Relaxed structures: Im-3m Li(110) on Cmc21 Si2N2O(110)

6 cells of Li(110) on 2 of Si2N2O(110), with [1-10] along [001]; the film is strained by +0.1% and −1.3% in the plane and +0.2% along its normal. The learned potential PET-MAD placed the film on the substrate, for up to three pairs of terminations. DFT then relaxed up to 6 Å on each side of the interface, with the rest of the substrate held and the rest of the film rigid, and the same atoms of each slab alone.

The interface (Li30N32O16Si32), relaxed in r2SCAN+rVV10:
110
Lattice="4.8488 0 0 0 10.4348 0 0 0 43.2" pbc="T T F"
N 0.728 2.259 7.567
N 0.728 7.476 7.567
Si 2.231 2.621 7.984
Si 2.231 7.838 7.984
O 2.815 4.103 8.094
O 2.815 9.321 8.094
N 3.181 1.462 8.726
N 3.181 6.679 8.726
Si 0.028 1.683 8.967
Si 0.028 6.901 8.967
Si 2.426 0.007 9.246
Si 2.426 5.224 9.246
N 0.745 0.19 9.535
N 0.745 5.407 9.535
O 0.22 2.77 10.202
O 0.22 7.987 10.202
Si 4.846 4.314 10.652
N 3.168 4.71 10.711
Si 4.846 9.531 10.652
N 3.168 9.927 10.711
N 0.747 4.506 12.191
N 0.747 9.723 12.191
Si 2.42 4.879 12.255
Si 2.42 10.097 12.255
O 2.679 1.174 12.785
O 2.679 6.391 12.785
N 3.174 3.775 13.346
N 3.174 8.992 13.346
Si 4.848 4.005 13.662
Si 4.848 9.223 13.662
Si 2.423 2.328 13.899
Si 2.423 7.545 13.899
N 0.749 2.558 14.215
N 0.749 7.776 14.215
O 0.255 5.16 14.776
O 0.255 10.377 14.776
Si 4.848 1.455 15.311
Si 4.848 6.672 15.311
N 3.174 1.84 15.376
N 3.174 7.058 15.376
N 0.749 1.605 16.853
Si 2.423 1.991 16.918
N 0.749 6.823 16.853
Si 2.423 7.208 16.918
O 2.679 3.503 17.453
O 2.679 8.721 17.453
N 3.174 0.887 18.014
N 3.174 6.105 18.014
Si 4.848 1.118 18.33
Si 4.848 6.335 18.33
Si 2.423 4.658 18.568
Si 2.423 9.875 18.568
N 0.749 4.888 18.884
N 0.749 10.106 18.884
O 0.255 2.272 19.444
O 0.255 7.489 19.444
Si 4.846 3.783 19.983
N 3.167 4.142 20.042
Si 4.842 9.002 19.971
N 3.167 9.368 20.04
N 0.734 3.98 21.534
N 0.732 9.207 21.51
Si 2.409 4.416 21.56
Si 2.404 9.643 21.556
O 2.583 0.786 21.902
O 2.594 5.998 21.885
N 3.133 3.389 22.798
N 3.126 8.602 22.779
Si 0.014 3.485 23.024
Si 0.007 8.695 22.982
Si 2.415 1.794 23.196
Si 2.406 7.009 23.171
N 0.716 7.231 23.49
N 0.734 2.029 23.553
O 0.402 4.578 24.248
O 0.411 9.778 24.194
N 3.155 1.121 24.533
N 3.136 6.336 24.516
Li 2.418 4.487 24.611
Li 2.428 9.707 24.633
Si 4.83 0.968 24.816
Si 4.817 6.237 24.794
Li 0.21 8.854 25.985
Li 0.189 3.791 26.123
Li 2.325 1.536 26.21
Li 2.348 6.766 26.212
Li 0.104 0.59 27.678
Li 0.079 6.625 27.892
Li 2.533 4.835 28.449
Li 2.555 8.901 28.404
Li 0.115 3.415 28.816
Li 2.548 1.785 28.898
Li 0.192 1.715 30.991
Li 2.616 3.454 30.991
Li 0.192 5.193 30.991
Li 2.616 6.932 30.991
Li 0.192 8.672 30.991
Li 2.616 10.411 30.991
Li 2.613 1.718 33.409
Li 0.189 3.458 33.409
Li 2.613 5.197 33.409
Li 0.189 6.936 33.409
Li 2.613 8.675 33.409
Li 0.189 10.414 33.409
Li 0.18 1.721 35.771
Li 2.605 3.46 35.771
Li 0.18 5.199 35.771
Li 2.605 6.938 35.771
Li 0.18 8.677 35.771
Li 2.605 10.416 35.771

The strained slab of Im-3m Li(110) alone (Li30), relaxed in r2SCAN+rVV10:
30
Lattice="4.8488 0 0 0 10.4348 0 0 0 23.04" pbc="T T F"
Li 0.203 1.718 6.669
Li 2.627 3.457 6.669
Li 0.203 5.196 6.669
Li 2.627 6.935 6.669
Li 0.203 8.674 6.669
Li 2.627 10.414 6.669
Li 2.635 1.716 9.078
Li 0.21 3.455 9.078
Li 2.635 5.194 9.078
Li 0.21 6.933 9.078
Li 2.635 8.672 9.078
Li 0.21 10.412 9.078
Li 0.214 1.712 11.517
Li 2.639 3.451 11.517
Li 0.214 5.19 11.517
Li 2.639 6.93 11.517
Li 0.214 8.669 11.517
Li 2.639 10.408 11.517
Li 2.636 1.716 13.934
Li 0.212 3.455 13.934
Li 2.636 5.194 13.934
Li 0.212 6.933 13.934
Li 2.636 8.672 13.934
Li 0.212 10.411 13.934
Li 0.203 1.718 16.297
Li 2.627 3.457 16.297
Li 0.203 5.196 16.297
Li 2.627 6.935 16.297
Li 0.203 8.675 16.297
Li 2.627 10.414 16.297
